Relaxed crystal structures

GeIrSe (P21), relaxed in r2SCAN+rVV10:
{"group": "P2_1", "cell": {"a": 6.145, "b": 6.112, "c": 6.247, "beta": 114}, "sites": [["Ge", "2a", 0.1483, 0, 0.1288], ["Ge", "2a", 0.3448, 0.4944, 0.4287], ["Ir", "2a", 0.2706, 0.1388, 0.5437], ["Ir", "2a", 0.2774, 0.6401, 0.0444], ["Se", "2a", 0.1544, 0.7534, 0.6245], ["Se", "2a", 0.3363, 0.2594, 0.9389]]}
